Relaxed structures from a DFT study of an O vacancy near the interface of amorphous HfO2 on amorphous InGa3Zn2O8

They can include metastable forms and reference structures, such as a clean host or a free molecule. Learned potentials proposed many of the starting structures, and made any amorphous part.

A periodic cell (Ga30Hf40In10O159Zn20, charge +2), relaxed in r2SCAN:
259
Lattice="11 0 0 0 11 0 0 0 25.96" pbc="T T T"
O 5.811 8.755 0.315
O 0.606 1.306 0.397
Ga 1.731 9.445 0.471
O 4.192 -0.001 0.634
O 4.285 5.735 0.828
O 10.868 5.915 0.766
O 0.214 8.36 0.796
O 3.225 8.374 0.856
Zn 4.801 1.834 1.004
In 9.771 2.461 1.128
O 7.888 9.763 1.309
Zn 7.232 7.844 1.575
Zn 7.392 0.692 1.684
O 7.16 5.818 1.836
Ga 4.68 9.601 1.844
In 9.919 9.845 1.777
O 1.161 10.402 1.976
Ga 1.45 1.327 2.119
Zn 5.622 4.608 2.079
O 6.057 2.684 2.205
O 3.224 1.891 2.254
Ga 0.108 7.003 2.291
O 9.361 0.838 2.449
O 0.614 3.011 2.351
O 9.25 7.511 2.506
O 8.786 3.659 2.558
In 3.43 6.775 2.568
O 5.232 7.937 2.849
Ga 8.765 5.485 2.862
O 5.907 10.961 2.855
O 1.601 7.731 3.045
O 10.63 5.6 3.443
O 3.509 9.919 3.39
Zn 3.179 3.284 3.523
O 4.249 4.94 3.506
Zn 7.424 2.778 3.606
Zn 4.135 0.711 3.69
Ga 1.644 9.631 3.678
Ga 0.357 4.003 3.879
O 10.261 9.643 3.941
O 1.243 0.725 4.075
Ga 6.787 10.626 4.432
In 10.121 0.784 4.48
O 8.246 6.034 4.557
In 9.03 8.015 4.582
O 1.99 4.278 4.732
Ga 5.419 7.881 4.69
O 7.075 8.861 4.729
O 8.029 0.973 4.893
O 3.381 6.99 4.874
O 10.364 2.921 5.007
O 3.694 1.973 5.089
O 6.584 3.529 5.131
Ga 3.548 5.213 5.315
O 1.619 9.321 5.529
Ga 7.123 5.156 5.662
O 5.753 6.38 5.706
O 5.826 0.273 5.876
In 1.901 1.248 6.016
Zn 5.033 2.855 6.175
Ga 2.76 8.094 6.189
O 4.588 8.699 6.349
O 10.825 0.329 6.541
O 9.778 7.912 6.495
Ga 7.454 1.133 6.721
Zn 0.037 9.339 6.687
Ga 10.465 3.401 6.773
O 4.096 4.482 6.906
Ga 4.772 10.396 7.087
O 1.073 2.651 7.316
O 10.515 5.141 7.296
O 3.048 0.023 7.351
O 7.877 5.21 7.357
Zn 5.662 7.251 7.416
O 9.079 2.328 7.517
O 6.295 2.302 7.563
Ga 9.121 6.611 7.626
O 2.041 7.425 7.723
O 8.313 10.763 7.714
Ga 9.912 0.649 8.175
O 7.41 7.674 8.181
Zn 0.918 5.872 8.295
O 0.425 9.817 8.643
O 5.805 10.439 8.574
In 7.693 3.584 8.685
Ga 4.213 4.645 8.845
Ga 7.459 9.438 8.819
O 4.559 6.636 8.883
Ga 2.22 10.345 8.884
Zn 1.767 2.66 9.03
Zn 5.468 1.511 9.181
O 3.775 2.841 9.164
O 10.217 6.901 9.208
Ga 2.864 7.383 9.463
O 3.493 9.175 9.521
O 2.373 5.458 9.608
O 6.013 4.593 9.66
O 1.964 0.771 9.963
O 9.91 1.015 10.003
Ga 10.73 8.699 9.995
O 7.181 2.031 10.067
O 8.951 9.347 10.087
In 6.329 6.64 10.184
O 8.87 4.158 10.442
O 6.425 8.841 10.448
O 1.356 7.854 10.597
Ga 9.56 5.872 10.669
Ga 4.862 9.878 10.667
O 4.856 0.695 10.798
O 1.124 3.14 10.758
Ga 8.32 0.934 11.001
Zn 0.485 0.455 11.113
In 3.322 1.986 11.21
O 8.157 6.875 11.155
Ga 1.84 4.788 11.428
Zn 7.189 3.481 11.513
Ga 7.955 8.82 11.648
O 3.549 4.019 11.69
O 10.968 5.327 11.694
O 5.059 6.688 11.845
O 0.072 9.61 11.844
In 10.244 3.163 12.016
O 7.717 10.683 12.197
O 4.473 9.342 12.361
O 8.32 2.118 12.489
Ga 4.737 5.068 12.518
Ga 1.129 8.05 12.484
O 10.945 1.299 12.783
O 2.106 6.329 12.822
O 2.787 0.941 12.923
O 6.272 4.174 12.975
Zn 5.678 8.059 13.157
O 1.269 3.728 13.309
O 7.573 8.254 13.335
O 10.582 7.405 13.398
Zn 10.351 10.436 13.441
Zn 3.449 10.228 13.605
O 9.692 4.201 13.846
Hf 0.237 5.518 13.869
Hf 7.402 0.83 14.059
Hf 1.514 1.934 14.081
O 2.087 8.631 14.053
O 4.314 5.241 14.375
Zn 8.911 7.465 14.46
O 5.696 2.051 14.677
Hf 3.17 6.917 14.681
O 8.92 10.71 14.72
O 4.902 7.951 14.938
Hf 5.786 4.037 15.013
O 0.549 10.884 15.03
O 6.102 10.636 15.221
O 8.413 2.165 15.341
O 1.665 5.648 15.355
O 2.967 2.407 15.494
O 3.318 10.561 15.509
O 7.362 5.074 15.641
O 10.088 5.953 15.638
O 0.305 2.305 15.705
Hf 9.173 4.082 15.854
Hf 9.919 0.903 16.081
Hf 4.578 1.007 16.074
O 7.936 7.929 16.063
Hf 1.567 9.496 16.096
Hf 6.144 8.884 16.355
O 2.678 7.67 16.575
O 10.997 8.152 16.626
O 5.419 3.985 17.023
Hf 0.705 6.252 17.04
Hf 1.797 3.012 17.134
O 10.952 4.132 17.121
O 5.47 7.199 17.517
O 10.123 10.432 17.461
O 5.937 1.221 17.573
Hf 9.129 8.569 17.592
O 8.441 4.325 17.815
Hf 6.798 5.623 17.757
O 7.49 9.755 17.805
O 3.493 1.904 17.876
O 9.502 1.88 17.876
O 4.937 9.721 17.892
O 2.143 10.086 17.868
O 2.197 4.845 17.992
Hf 3.675 8.096 18.386
O 1.039 1.766 18.526
O 8.219 6.926 18.583
Hf 5.273 2.838 18.765
Hf 10.032 3.689 18.947
O 10.755 5.79 18.867
O 1.638 7.526 18.95
Hf 10.026 0.439 19.228
Hf 6.38 10.92 19.154
Hf 2.669 0.506 19.268
O 6.102 4.769 19.437
O 10.119 8.498 19.425
O 3.833 6.47 19.639
O 6.922 2.111 19.761
Hf 1.762 5.63 19.873
O 4.639 0.924 19.956
O 3.235 9.44 20.05
O 8.319 10.783 20.094
Hf 9.437 6.66 20.217
O 0.738 10.819 20.165
O 0.749 3.891 20.28
O 9.827 2.108 20.446
O 4.193 3.428 20.418
Hf 0.957 8.8 20.447
O 8.976 4.655 20.543
O 6.108 9.65 20.843
O 2.388 1.567 21.108
Hf 4.717 5.31 21.117
O 0.34 6.807 21.234
Hf 7.569 3.261 21.256
O 8.077 7.562 21.419
Hf 0.585 2.263 21.469
O 2.645 5.581 21.692
Hf 4.319 9.056 21.817
O 10.185 9.405 21.829
Hf 8.033 9.591 21.756
Hf 4.223 1.995 21.974
O 6.636 4.926 22.003
O 5.182 7.152 22.032
O 2.246 8.466 22.072
O 6.225 2.158 22.498
O 4.301 10.948 22.495
O 8.662 2.791 22.904
O 4.245 3.99 22.896
Hf 7.021 6.694 22.981
Hf 1.627 6.769 22.992
O 0.555 3.377 23.098
O 0.383 0.899 23.155
O 8.551 10.734 23.369
O 7.016 8.683 23.494
O 8.908 6.089 23.614
Hf 10.611 10.118 23.608
Hf 9.686 4.239 23.831
O 0.375 8.219 23.927
O 3.216 1.697 23.976
O 4.157 8.885 23.994
O 0.306 5.717 24.259
Hf 7.105 2.158 24.429
O 3.05 6.302 24.405
Hf 3.995 10.848 24.543
Hf 1.3 1.982 24.628
O 5.802 6.007 24.643
O 6.117 0.272 24.723
Hf 4.164 4.445 24.777
O 1.902 10.446 24.904
O 8.072 3.93 25.1
Hf 7.523 9.797 25.133
Hf 10.114 7.329 25.237
O 9.599 9.499 25.268
O 5.439 2.979 25.384
O 10.657 3.419 25.439
Hf 4.472 7.467 25.393
O 2.36 3.739 25.496
O 8.168 7.388 25.733
Ga 0.919 4.781 25.787
O 8.208 1.293 25.943
Zn 7.399 5.534 25.867

A periodic cell (Ga30Hf40In10O159Zn20), relaxed in r2SCAN:
259
Lattice="11 0 0 0 11 0 0 0 25.96" pbc="T T T"
Ga 1.066 5.003 0.245
O 0.644 1.226 0.314
O 5.697 8.797 0.359
Ga 1.646 9.279 0.386
O 9.457 5.835 0.473
O 4.066 0.011 0.612
O 0.29 8.014 0.608
O 4.276 5.743 0.802
O 3.181 8.332 0.868
Zn 4.722 1.83 0.982
In 9.723 2.348 1.112
O 7.844 9.577 1.278
Zn 7.416 0.472 1.684
Zn 6.923 7.902 1.709
O 7.044 5.96 1.768
Ga 4.513 9.59 1.808
In 9.895 9.617 1.768
O 1.036 10.239 1.893
Zn 5.53 4.706 2.017
Ga 0.312 6.726 2.033
Ga 1.4 1.165 2.066
O 3.125 1.828 2.238
O 5.745 2.806 2.282
O 9.314 0.669 2.415
O 0.439 2.725 2.439
O 8.633 3.623 2.379
O 9.447 7.562 2.445
Ga 8.821 5.505 2.45
In 3.299 6.715 2.53
O 5.887 10.953 2.85
O 5.113 7.909 2.863
O 1.523 7.685 3.091
O 10.617 5.44 3.195
O 3.406 9.923 3.346
Zn 7.267 2.889 3.452
Zn 3.196 3.24 3.469
O 4.163 4.941 3.508
Zn 4.099 0.685 3.663
Ga 1.517 9.549 3.69
Ga 0.295 3.898 3.829
O 10.332 9.596 4.026
O 1.23 0.599 4.056
O 8.286 5.939 4.304
In 10.104 0.749 4.423
Ga 6.79 10.56 4.418
In 9.094 7.887 4.485
O 7.093 8.778 4.607
O 1.921 4.18 4.694
Ga 5.407 7.816 4.677
O 8.052 0.848 4.928
O 3.361 6.935 4.93
O 10.298 2.881 5.011
O 3.692 1.939 5.085
O 6.63 3.475 5.13
Ga 3.431 5.144 5.297
Ga 7.229 5.131 5.517
O 1.648 9.308 5.578
O 5.854 6.349 5.674
O 5.837 0.192 5.881
In 1.9 1.153 5.984
Zn 5.05 2.85 6.138
Ga 2.766 8.06 6.22
O 4.61 8.64 6.362
O 10.818 0.302 6.541
O 9.761 7.844 6.452
Zn 10.986 9.317 6.611
Ga 7.46 1.072 6.707
Ga 10.484 3.344 6.767
O 4.072 4.461 6.884
Ga 4.784 10.338 7.098
O 1.101 2.594 7.287
O 10.55 5.083 7.314
O 7.922 5.171 7.262
Zn 5.701 7.159 7.388
O 3.072 10.995 7.368
O 6.3 2.255 7.544
O 9.096 2.29 7.538
Ga 9.143 6.561 7.612
O 2.042 7.394 7.757
O 8.311 10.723 7.755
Ga 9.922 0.607 8.181
O 7.419 7.616 8.227
Zn 0.931 5.839 8.317
In 7.706 3.564 8.639
O 0.416 9.786 8.631
O 5.8 10.386 8.601
Ga 4.225 4.633 8.821
Ga 7.469 9.395 8.846
O 4.573 6.616 8.877
Ga 2.211 10.313 8.876
Zn 1.776 2.63 9.008
Zn 5.479 1.496 9.172
O 3.786 2.836 9.167
O 10.225 6.871 9.203
Ga 2.875 7.36 9.479
O 3.485 9.153 9.545
O 6.043 4.584 9.613
O 2.391 5.445 9.632
O 1.967 0.747 9.954
O 9.917 0.982 10.013
Ga 10.744 8.675 9.993
O 7.191 2.026 10.063
O 8.971 9.302 10.115
In 6.352 6.628 10.182
O 8.879 4.148 10.423
O 6.449 8.828 10.482
O 1.352 7.837 10.616
O 1.15 3.122 10.749
Ga 9.57 5.857 10.674
Ga 4.877 9.87 10.657
O 4.859 0.689 10.791
Ga 8.328 0.933 11.01
Zn 0.497 0.448 11.123
In 3.32 1.982 11.202
O 8.169 6.849 11.189
Ga 1.857 4.768 11.443
Zn 7.198 3.486 11.494
O 3.57 4.01 11.707
O 10.985 5.311 11.696
Ga 7.981 8.804 11.685
O 5.081 6.679 11.844
O 0.095 9.615 11.875
In 10.256 3.166 12.033
O 7.752 10.678 12.219
O 4.494 9.344 12.362
O 8.328 2.126 12.492
Ga 4.749 5.067 12.539
Ga 1.137 8.054 12.505
O 10.958 1.306 12.788
O 2.125 6.334 12.839
O 2.787 0.944 12.918
O 6.285 4.163 12.97
Zn 5.694 8.055 13.165
O 1.293 3.724 13.307
O 10.59 7.396 13.404
O 7.594 8.241 13.373
Zn 10.37 10.455 13.464
Zn 3.478 10.242 13.606
O 9.715 4.217 13.854
Hf 0.269 5.521 13.884
Hf 7.423 0.853 14.088
Hf 1.53 1.93 14.106
O 2.1 8.64 14.072
O 4.35 5.263 14.393
Zn 8.921 7.429 14.513
O 5.711 2.072 14.724
Hf 3.191 6.937 14.712
O 8.948 10.739 14.748
Hf 5.834 4.063 15.037
O 4.927 7.968 14.951
O 0.586 10.938 15.055
O 6.131 10.658 15.224
O 8.424 2.186 15.362
O 1.693 5.655 15.376
O 2.968 2.401 15.516
O 3.338 10.584 15.497
O 7.416 5.1 15.616
O 10.127 5.965 15.649
O 0.28 2.38 15.691
Hf 9.222 4.091 15.883
Hf 9.945 0.939 16.112
Hf 4.606 1.012 16.13
O 7.964 7.916 16.126
Hf 1.599 9.527 16.125
Hf 6.176 8.916 16.378
O 2.694 7.697 16.597
O 0.016 8.182 16.649
O 5.461 4.066 17.036
Hf 0.742 6.284 17.073
Hf 1.829 3.054 17.156
O 10.991 4.17 17.164
O 10.181 10.467 17.484
O 6.003 1.315 17.583
O 5.49 7.28 17.556
Hf 9.166 8.608 17.648
O 8.47 4.389 17.808
Hf 6.835 5.701 17.776
O 4.958 9.834 17.832
O 7.531 9.809 17.793
O 9.535 1.925 17.9
O 3.546 1.962 17.896
O 2.237 10.109 17.869
O 2.234 4.896 18.014
Hf 3.689 8.183 18.436
O 1.083 1.758 18.478
O 8.225 6.99 18.656
Hf 5.335 2.922 18.803
O 10.77 5.856 18.879
Hf 10.048 3.739 18.984
O 1.662 7.596 18.99
Hf 6.445 0.007 19.15
Hf 2.732 0.544 19.298
Hf 10.125 0.488 19.255
O 6.108 4.883 19.441
O 10.134 8.547 19.48
O 3.854 6.548 19.687
O 6.974 2.243 19.821
Hf 1.801 5.696 19.909
O 4.696 0.992 19.972
O 3.314 9.498 20.087
O 0.846 10.836 20.13
O 8.37 10.883 20.068
O 0.781 3.942 20.273
Hf 9.463 6.693 20.276
O 4.243 3.482 20.438
O 9.924 2.141 20.474
O 8.986 4.697 20.518
Hf 0.991 8.847 20.547
O 6.157 9.686 20.722
O 2.401 1.654 21.106
Hf 4.757 5.364 21.171
O 0.356 6.823 21.256
Hf 7.607 3.373 21.38
O 8.215 7.672 21.541
Hf 0.609 2.367 21.559
O 2.651 5.595 21.724
Hf 8.087 9.687 21.732
O 10.296 9.609 21.83
Hf 4.448 9.081 21.865
Hf 4.242 2.034 21.995
O 6.679 5.035 22.062
O 5.226 7.171 22.075
O 2.311 8.435 22.098
O 6.253 2.184 22.534
O 4.329 10.986 22.498
O 4.268 4.002 22.903
O 8.718 2.882 22.985
Hf 1.588 6.758 23.059
Hf 7.063 6.89 23.112
O 0.426 1.013 23.211
O 0.513 3.527 23.163
O 6.736 8.986 23.212
O 8.613 10.708 23.433
O 8.963 6.028 23.531
Hf 10.724 10.181 23.704
O 0.24 8.19 23.795
O 3.169 1.7 23.971
O 4.147 8.896 24.009
Hf 9.728 4.283 24.115
O 3.081 6.327 24.376
Hf 7.068 2.142 24.464
O 0.356 5.792 24.528
Hf 3.922 10.85 24.531
Hf 1.3 2.201 24.694
O 5.817 6.023 24.67
O 6.04 0.271 24.75
Hf 4.174 4.466 24.795
O 1.818 10.24 24.807
O 7.873 7.712 25
Hf 9.907 7.331 25.107
Hf 7.518 9.811 25.054
O 8.016 3.818 25.199
O 5.404 2.96 25.391
Hf 4.459 7.464 25.39
O 9.676 9.572 25.401
O 2.404 3.804 25.501
O 10.793 3.507 25.668
Zn 7.451 5.526 25.868
O 8.15 1.174 25.957

A periodic cell (Ga30Hf40In10O159Zn20, charge +1, net moment 1 μB), relaxed in r2SCAN:
259
Lattice="11 0 0 0 11 0 0 0 25.96" pbc="T T T"
O 5.835 8.736 0.306
O 0.591 1.34 0.466
Ga 1.74 9.416 0.452
O 4.204 10.964 0.637
O 4.4 5.638 0.734
Ga 1.019 4.411 0.752
O 10.797 5.83 0.801
O 0.261 8.298 0.797
O 3.231 8.344 0.82
Zn 4.81 1.809 1
In 9.481 2.477 0.956
O 7.874 9.752 1.371
Zn 7.263 7.816 1.544
Zn 7.329 0.656 1.734
In 9.934 9.884 1.712
O 7.226 5.785 1.756
Ga 4.646 9.52 1.84
Zn 5.694 4.58 2.024
O 1.167 10.386 1.96
Ga 1.459 1.34 2.112
O 6.182 2.608 2.137
O 3.251 1.878 2.255
O 0.871 3.286 2.295
Ga 0.114 6.997 2.29
O 9.351 0.901 2.388
In 3.289 6.595 2.456
O 9.248 7.5 2.502
O 8.871 3.65 2.598
Ga 8.792 5.49 2.84
O 5.131 7.837 2.789
O 5.863 10.912 2.887
O 1.549 7.762 3.11
O 3.495 9.897 3.396
Zn 3.203 3.285 3.53
O 4.356 4.874 3.513
O 10.63 5.646 3.517
Zn 7.47 2.776 3.611
Ga 1.644 9.585 3.638
Zn 4.127 0.68 3.677
Ga 0.441 4.099 3.942
O 10.201 9.684 3.913
O 1.195 0.849 4.001
In 10.093 0.806 4.426
Ga 6.761 10.579 4.448
O 8.197 6.034 4.522
In 8.989 8.025 4.542
Ga 5.319 7.824 4.619
O 7 8.802 4.714
O 2.069 4.294 4.799
O 8.016 0.942 4.88
O 3.372 6.987 4.853
O 10.423 2.946 4.974
O 3.69 1.932 5.087
O 6.612 3.486 5.146
Ga 3.673 5.227 5.312
O 1.622 9.389 5.518
Ga 7.106 5.142 5.639
O 5.696 6.335 5.686
O 5.833 0.258 5.898
In 1.88 1.237 5.985
Ga 2.728 8.1 6.15
Zn 5.032 2.813 6.167
O 4.558 8.691 6.345
O 10.809 0.341 6.499
O 9.756 7.92 6.459
Zn 0.008 9.355 6.637
Ga 7.455 1.129 6.709
Ga 10.471 3.394 6.754
O 4.138 4.45 6.918
Ga 4.755 10.382 7.086
O 1.058 2.621 7.323
O 10.513 5.138 7.273
O 7.868 5.216 7.336
O 3.044 0.045 7.354
Zn 5.653 7.268 7.377
O 9.079 2.329 7.491
O 6.299 2.291 7.568
Ga 9.118 6.612 7.594
O 2.022 7.439 7.7
O 8.316 10.765 7.715
Ga 9.924 0.649 8.158
O 7.395 7.678 8.167
Zn 0.917 5.876 8.264
O 0.408 9.839 8.616
O 5.793 10.428 8.577
In 7.696 3.585 8.669
Ga 4.234 4.643 8.833
Ga 7.455 9.441 8.811
O 4.559 6.64 8.864
Ga 2.21 10.355 8.872
Zn 1.777 2.661 9.024
Zn 5.473 1.506 9.18
O 3.779 2.845 9.177
O 10.211 6.906 9.18
Ga 2.858 7.388 9.434
O 3.481 9.18 9.514
O 2.367 5.469 9.591
O 6.026 4.599 9.658
O 1.967 0.772 9.968
O 9.914 1.022 9.99
Ga 10.727 8.707 9.971
O 7.187 2.037 10.064
O 8.952 9.348 10.078
In 6.333 6.653 10.162
O 8.878 4.161 10.425
O 6.431 8.849 10.448
Ga 9.564 5.877 10.647
O 1.345 7.865 10.578
Ga 4.86 9.881 10.655
O 4.858 0.698 10.798
O 1.129 3.151 10.753
Ga 8.329 0.943 10.997
Zn 0.482 0.464 11.111
O 8.161 6.878 11.139
In 3.326 1.998 11.21
Ga 1.842 4.806 11.411
Zn 7.195 3.491 11.503
Ga 7.964 8.823 11.643
O 3.548 4.036 11.687
O 10.969 5.339 11.684
O 5.075 6.698 11.835
O 0.072 9.623 11.839
In 10.254 3.174 12.016
O 7.737 10.689 12.199
O 4.477 9.349 12.354
O 8.33 2.128 12.485
Ga 4.744 5.081 12.508
Ga 1.13 8.067 12.472
O 10.96 1.311 12.785
O 2.106 6.347 12.809
O 2.804 0.959 12.929
O 6.267 4.17 12.966
Zn 5.686 8.07 13.155
O 1.272 3.74 13.312
O 7.582 8.254 13.328
O 10.586 7.421 13.392
Zn 10.362 10.447 13.444
Zn 3.466 10.242 13.607
O 9.699 4.214 13.841
Hf 0.241 5.534 13.863
O 2.095 8.647 14.043
Hf 7.415 0.84 14.067
Hf 1.53 1.951 14.087
O 4.316 5.262 14.364
Zn 8.918 7.483 14.469
O 5.711 2.058 14.681
Hf 3.174 6.939 14.676
O 8.931 10.722 14.729
O 4.906 7.971 14.935
Hf 5.778 4.047 15.011
O 0.553 10.885 15.032
O 6.117 10.647 15.231
O 8.431 2.177 15.345
O 1.666 5.67 15.348
O 2.987 2.432 15.495
O 3.332 10.581 15.509
O 7.354 5.089 15.627
O 10.087 5.974 15.629
O 0.335 2.294 15.72
Hf 9.167 4.107 15.851
Hf 9.929 0.914 16.096
Hf 4.591 1.026 16.089
O 7.937 7.957 16.064
Hf 1.578 9.51 16.102
Hf 6.14 8.898 16.375
O 2.683 7.685 16.574
O 0.001 8.17 16.629
O 5.422 3.968 17.012
Hf 0.71 6.267 17.041
Hf 1.807 3.026 17.143
O 10.95 4.141 17.106
O 5.461 7.201 17.513
O 10.12 10.447 17.477
O 5.946 1.22 17.593
Hf 9.13 8.586 17.602
O 8.44 4.334 17.802
Hf 6.791 5.631 17.759
O 7.488 9.761 17.828
O 3.498 1.911 17.881
O 9.504 1.886 17.894
O 4.938 9.719 17.912
O 2.145 10.123 17.861
O 2.191 4.861 17.994
Hf 3.666 8.1 18.403
O 1.042 1.797 18.541
O 8.211 6.937 18.578
Hf 5.286 2.844 18.783
Hf 10.037 3.691 18.946
O 10.756 5.794 18.85
O 1.628 7.545 18.948
Hf 6.385 10.924 19.193
Hf 10.026 0.447 19.255
Hf 2.67 0.52 19.285
O 6.062 4.793 19.41
O 10.107 8.516 19.437
O 3.813 6.481 19.655
O 6.932 2.132 19.789
Hf 1.751 5.651 19.889
O 4.643 0.927 19.963
O 3.224 9.453 20.055
O 8.328 10.791 20.124
Hf 9.445 6.659 20.201
O 0.742 10.831 20.172
O 0.734 3.908 20.299
O 4.19 3.424 20.424
O 9.827 2.118 20.478
O 8.963 4.661 20.507
Hf 0.952 8.806 20.487
O 6.122 9.648 20.871
O 2.385 1.59 21.12
Hf 4.693 5.299 21.141
O 0.334 6.811 21.22
Hf 7.608 3.268 21.299
Hf 0.589 2.281 21.505
O 8.147 7.548 21.458
O 2.624 5.563 21.702
Hf 4.303 9.053 21.829
Hf 8.07 9.58 21.793
O 10.234 9.409 21.87
Hf 4.22 2.014 22.001
O 6.621 4.919 21.968
O 5.172 7.151 22.027
O 2.242 8.44 22.076
O 6.234 2.141 22.502
O 4.255 10.952 22.487
O 4.244 3.989 22.912
O 8.653 2.862 22.986
Hf 1.603 6.726 23.044
Hf 7.007 6.692 22.965
O 0.587 3.383 23.148
O 0.389 0.933 23.195
O 8.593 10.719 23.389
O 7.06 8.683 23.503
Hf 10.665 10.14 23.669
O 8.721 5.919 23.78
O 3.231 1.716 24.001
Hf 9.809 4.222 23.983
O 0.434 8.254 24.003
O 4.167 8.883 23.991
O 0.194 5.778 24.156
Hf 7.074 2.122 24.426
O 3.094 6.287 24.381
Hf 4.003 10.842 24.544
O 5.865 6.016 24.618
O 6.093 0.243 24.664
Hf 1.325 2.018 24.691
Hf 4.104 4.424 24.835
O 1.883 10.478 24.918
Hf 7.578 9.815 25.172
Hf 10.198 7.263 25.269
O 5.453 2.963 25.376
O 8.217 3.744 25.374
Hf 4.519 7.443 25.373
O 9.681 9.652 25.381
O 10.784 3.438 25.573
O 2.379 3.693 25.629
O 8.253 7.491 25.733
Zn 7.497 5.544 25.759
O 8.126 1.095 25.887
